Relaxed surfaces of Rh6B2Sn3Bi2 (P-62m)

Miller indices refer to the conventional cell with roughly a = 5.7 Å, c = 8.0 Å. A slab's termination, or an adsorbate's site, needn't be the most stable one. Unless it was free, the lattice is the bulk crystal's, which may come from another functional.

A (0001) slab (8 B, 8 Bi, 24 Rh and 12 Sn atoms), relaxed in r2SCAN with the first 22 atoms held:
52
Lattice="5.6983 0 0 0 9.8698 0 0 0 30.5535" pbc="T T F"
Bi 0 0 12.713
Rh 2.813 0 12.665
Rh 4.292 2.436 12.665
Rh 1.443 2.499 12.665
Bi 2.849 4.935 12.713
Rh 5.662 4.935 12.665
Rh 1.443 7.371 12.665
Rh 4.292 7.434 12.665
Sn 2.08 0 15.277
Sn 4.658 1.801 15.277
Sn 1.809 3.134 15.277
Sn 4.929 4.935 15.277
Sn 1.809 6.736 15.277
Sn 4.658 8.069 15.277
Bi 0 0 17.841
Bi 2.849 4.935 17.841
Rh 2.813 0 17.888
Rh 4.292 2.436 17.888
Rh 1.443 2.499 17.888
Rh 5.662 4.935 17.888
Rh 1.443 7.371 17.888
Rh 4.292 7.434 17.888
Sn 5.668 3.354 7.629
Sn 5.625 6.625 7.748
Sn 2.818 8.163 7.749
Bi 2.826 4.663 8.919
Bi 5.679 0.218 9.087
Rh 1.417 2.397 9.918
Rh 4.284 2.576 9.923
Rh 0.201 4.954 9.92
Rh 1.138 7.685 9.949
Rh 3.034 9.796 9.905
Rh 3.956 7.013 9.963
B 2.871 1.631 11.263
B 0.023 3.284 11.281
B 5.655 6.569 11.309
B 2.823 8.244 11.291
B 2.806 1.634 19.244
B 5.672 3.309 19.262
B 0.022 6.566 19.29
B 2.872 8.219 19.272
Rh 3.05 0.019 20.633
Rh 1.107 2.079 20.59
Rh 3.987 2.75 20.604
Rh 0.185 4.861 20.649
Rh 4.266 7.332 20.636
Rh 1.435 7.511 20.63
Bi 2.83 5.153 21.467
Bi 5.675 9.598 21.635
Sn 2.776 1.69 22.806
Sn 5.667 3.228 22.805
Sn 2.819 8.289 22.924

A (0001) slab (4 B, 4 Bi, 12 Rh and 6 Sn atoms), relaxed in r2SCAN with the first 9 atoms held:
26
Lattice="5.6983 0 0 -2.8492 4.9349 0 0 0 27.9893" pbc="T T F"
Sn 2.08 0 12.713
Sn -1.04 1.801 12.713
Sn 1.809 3.134 12.713
Bi 0 0 15.277
Rh 2.813 0 15.324
Rh -1.406 2.436 15.324
Rh 1.443 2.499 15.324
B 2.849 1.645 16.736
B 0 3.29 16.736
Bi 0 0 6.437
Rh 3.158 0 7.598
Rh 1.27 2.2 7.598
Rh -1.579 2.735 7.598
B 2.849 1.645 8.889
B 0 3.29 8.889
Bi 0 0 9.568
Rh 3.088 0 10.36
Rh 1.305 2.261 10.36
Rh -1.544 2.674 10.36
Bi 0 0 18.218
Rh 2.954 0 18.162
Rh 1.372 2.377 18.162
Rh -1.477 2.558 18.162
Sn 1.991 0 20.704
Sn -0.996 1.724 20.704
Sn 1.854 3.21 20.704
